Relaxed structures: Pca21 HfO2(210) on P3121 GeO2(10-10)

1 cell of HfO2(210) on 2 of GeO2(10-10), with [001] along [1-210]; the film is strained by −0.1% and −2.2% in the plane and +0.9% along its normal. The learned potential PET-MAD placed the film on the substrate, for up to three pairs of terminations. DFT then relaxed up to 6 Å on each side of the interface, with the rest of the substrate held and the rest of the film rigid, and the same atoms of each slab alone.

The strained slab of Pca21 HfO2(210) alone (32 Hf and 64 O atoms), relaxed in r2SCAN+rVV10:
96
Lattice="4.9275 0 0 0 11.3015 0 0 0 32" pbc="T T F"
O 1.563 0.79 6.886
O 1.291 6.278 6.882
Hf 2.279 7.831 7.534
Hf 0.4 2.113 7.707
O 1.071 9.419 7.677
O 3.517 9.54 7.847
O 1.519 3.73 7.874
O 3.975 3.752 7.968
Hf 0.205 5.368 8.301
O 3.999 7.088 8.278
Hf 2.285 11.01 8.407
O 3.988 0.944 8.626
Hf 4.776 8.904 9.302
O 1.474 1.607 9.423
O 1.555 7.577 9.373
Hf 2.606 3.467 9.585
O 1.28 5.062 10.015
O 1.126 10.389 10.123
O 3.742 5.147 10.208
O 3.572 10.434 10.323
Hf 4.808 0.764 10.648
O 4.241 2.698 10.621
O 4.174 7.78 10.945
Hf 2.458 6.62 10.972
O 1.811 3.272 11.673
Hf 0.013 4.361 11.729
O 1.736 8.308 12.042
Hf 2.398 10.202 12.007
O 1.183 0.614 12.291
O 3.649 0.693 12.476
O 1.183 5.91 12.521
O 3.644 5.98 12.664
O 4.22 9.591 12.933
Hf 4.877 7.677 12.974
Hf 2.411 2.194 13.273
O 4.227 3.289 13.283
O 1.763 10.17 14.052
Hf 4.874 11.264 14.06
O 1.759 3.866 14.4
Hf 2.413 5.78 14.359
O 1.181 7.478 14.671
O 3.649 7.549 14.814
O 1.183 1.464 14.859
O 3.644 1.535 15.002
Hf 4.877 3.232 15.312
O 4.22 5.145 15.271
Hf 2.411 9.05 15.611
O 4.227 10.145 15.62
O 1.763 5.725 16.389
Hf 4.874 6.819 16.398
Hf 2.413 1.334 16.697
O 1.759 10.722 16.737
O 1.181 3.033 17.008
O 3.649 3.104 17.151
O 1.183 8.32 17.197
O 3.644 8.391 17.339
O 4.22 0.7 17.608
Hf 4.877 10.088 17.649
Hf 2.411 4.604 17.948
O 4.227 5.7 17.957
O 1.763 1.279 18.727
Hf 4.874 2.373 18.735
Hf 2.413 8.19 19.034
O 1.759 6.277 19.075
O 1.181 9.889 19.346
O 1.183 3.875 19.534
O 3.649 9.96 19.489
O 3.644 3.946 19.677
Hf 4.866 5.661 19.993
O 4.194 7.556 19.971
Hf 2.479 0.206 20.277
O 4.265 1.299 20.343
Hf 4.927 9.246 21.03
O 1.707 8.079 21.065
Hf 2.35 3.795 21.348
O 1.768 1.866 21.38
O 1.116 5.428 21.681
O 1.28 10.721 21.805
O 3.599 5.465 21.875
O 3.748 10.798 22.003
Hf 0.147 1.092 22.422
O 3.94 2.952 22.584
O 4.022 8.279 22.626
Hf 2.316 6.953 22.701
O 1.527 3.62 23.376
Hf 4.758 4.849 23.596
O 1.548 8.773 23.739
Hf 2.667 10.503 23.716
O 1.51 0.818 24.051
O 3.98 0.836 24.14
O 1.058 6.325 24.165
Hf 2.862 2.457 24.297
O 3.541 6.437 24.325
Hf 4.747 8.034 24.456
O 4.036 3.77 25.124
O 3.768 9.588 25.126

The interface (30 Ge, 32 Hf and 124 O atoms), relaxed in r2SCAN+rVV10:
186
Lattice="4.9275 0 0 0 11.3015 0 0 0 53.76" pbc="T T F"
O 1.282 1.756 6.939
O 1.282 7.407 6.939
O 1.879 4.441 7.343
O 1.879 10.092 7.343
Ge 1.12 0.377 7.819
Ge 1.12 6.028 7.819
Ge 3.36 4.082 8.08
Ge 3.36 9.733 8.08
O 4.401 5.41 8.193
O 4.401 11.06 8.193
O 3.791 2.586 8.772
O 3.791 8.236 8.772
O 1.827 0.457 9.496
O 1.827 6.108 9.496
Ge 2.71 1.862 9.99
Ge 2.71 7.513 9.99
O 1.727 3.269 10.355
O 1.727 8.92 10.355
O 3.753 1.383 11.3
O 3.753 7.033 11.3
O 4.374 4.265 11.657
O 4.374 9.915 11.657
Ge 1.099 3.767 11.906
Ge 1.099 9.418 11.906
Ge 3.564 0 12.355
Ge 3.564 5.651 12.355
O 1.905 5.162 12.59
O 1.905 10.813 12.59
O 1.296 2.372 12.941
O 1.296 8.023 12.941
O 4.19 0.488 13.909
O 4.19 6.139 13.909
Ge 0.264 1.884 14.261
Ge 0.264 7.534 14.261
O 4.19 3.279 14.613
O 4.19 8.93 14.613
O 1.296 1.395 15.58
O 1.296 7.046 15.58
O 1.905 4.255 15.932
O 1.905 9.906 15.932
Ge 3.564 3.767 16.166
Ge 3.564 9.418 16.166
Ge 1.1 0 16.623
Ge 1.1 5.651 16.623
O 4.369 5.162 16.857
O 4.369 10.813 16.857
O 3.76 2.372 17.209
O 3.76 8.023 17.209
O 1.726 0.488 18.177
O 1.726 6.139 18.177
Ge 2.727 1.884 18.528
Ge 2.727 7.534 18.528
O 1.726 3.279 18.88
O 1.726 8.93 18.88
O 3.76 1.395 19.848
O 3.76 7.046 19.848
O 4.369 4.255 20.199
O 4.369 9.906 20.199
Ge 1.1 3.767 20.433
Ge 1.1 9.418 20.433
Ge 3.564 0 20.89
Ge 3.564 5.651 20.89
O 1.905 5.162 21.124
O 1.905 10.813 21.124
O 1.296 2.372 21.476
O 1.296 8.023 21.476
O 4.193 0.494 22.437
O 4.19 6.145 22.44
Ge 0.268 1.878 22.806
Ge 0.239 7.561 22.776
O 4.183 8.973 23.077
O 4.167 3.253 23.157
O 1.261 7.106 24.11
O 1.209 1.415 24.196
O 1.861 4.348 24.29
O 1.946 9.963 24.398
Ge 3.484 3.826 24.646
Ge 3.578 9.41 24.656
Ge 1.056 5.675 25.091
Ge 1.111 11.268 25.204
O 4.338 5.179 25.364
O 4.39 10.754 25.417
O 3.81 7.917 25.561
O 3.417 2.571 25.846
O 1.782 6.07 26.635
O 1.711 0.516 26.749
Ge 2.729 7.521 26.88
Ge 2.207 2.171 27.032
O 1.805 8.968 27.163
O 0.869 3.246 27.282
O 3.51 7.504 28.474
O 3.103 2.2 28.56
Hf 4.764 3.51 28.965
Hf 2.327 9.357 29.07
O 3.62 10.878 29.4
O 3.482 4.946 29.544
O 0.997 5.114 29.642
O 1.177 10.92 29.624
O 0.725 8.436 29.924
Hf 4.683 6.646 30.026
O 0.649 2.259 30.212
Hf 2.451 1.06 30.27
O 3.189 8.858 30.956
Hf 4.833 10.186 31.005
O 3.123 2.822 31.255
Hf 2.304 4.727 31.262
O 3.551 6.376 31.675
O 3.631 0.365 31.889
O 1.087 6.482 31.852
O 1.178 0.537 31.996
O 0.552 4.055 32.248
Hf 4.843 2.161 32.318
Hf 2.35 7.97 32.608
O 0.607 9.111 32.612
O 2.998 4.626 33.355
Hf 4.812 5.719 33.399
Hf 2.37 0.252 33.692
O 3.039 9.643 33.702
O 3.601 1.962 33.986
O 1.134 2.033 34.144
O 3.6 7.249 34.189
O 1.139 7.32 34.331
Hf 4.834 9.017 34.642
O 0.563 10.93 34.601
Hf 2.372 3.533 34.941
O 0.556 4.629 34.95
O 3.02 0.208 35.719
Hf 4.837 1.302 35.728
Hf 2.37 7.119 36.027
O 3.024 5.205 36.067
O 3.603 8.818 36.338
O 3.6 2.804 36.526
O 1.134 8.889 36.481
O 1.139 2.874 36.669
O 0.563 6.485 36.938
Hf 4.834 4.571 36.979
O 0.556 0.183 37.288
Hf 2.372 10.389 37.278
O 3.02 7.064 38.057
Hf 4.837 8.158 38.066
O 3.024 0.76 38.405
Hf 2.37 2.674 38.364
O 3.603 4.372 38.676
O 1.134 4.443 38.819
O 3.6 9.66 38.864
O 1.139 9.73 39.007
Hf 4.834 0.126 39.317
O 0.563 2.039 39.276
Hf 2.372 5.944 39.615
O 0.556 7.039 39.625
O 3.02 2.619 40.394
Hf 4.837 3.713 40.403
O 3.024 7.616 40.742
Hf 2.37 9.53 40.702
O 3.603 11.228 41.013
O 3.6 5.214 41.202
O 1.134 11.299 41.156
O 1.139 5.285 41.344
O 0.589 8.895 41.639
Hf 4.845 7 41.661
Hf 2.305 1.545 41.944
O 0.518 2.638 42.011
O 3.076 9.419 42.733
Hf 4.784 10.585 42.697
O 3.015 3.205 43.048
Hf 2.433 5.135 43.016
O 3.667 6.767 43.349
O 3.503 0.759 43.473
O 1.184 6.804 43.543
O 1.035 0.836 43.671
Hf 4.637 2.432 44.09
O 0.843 4.292 44.252
O 0.761 9.618 44.294
Hf 2.467 8.292 44.368
O 3.256 4.959 45.044
Hf 0.025 6.189 45.264
Hf 2.116 0.541 45.383
O 3.235 10.112 45.406
O 3.273 2.158 45.719
O 0.803 2.175 45.808
O 3.725 7.665 45.832
Hf 1.922 3.796 45.965
O 1.242 7.777 45.992
Hf 0.037 9.373 46.123
O 0.747 5.109 46.791
O 1.015 10.928 46.794
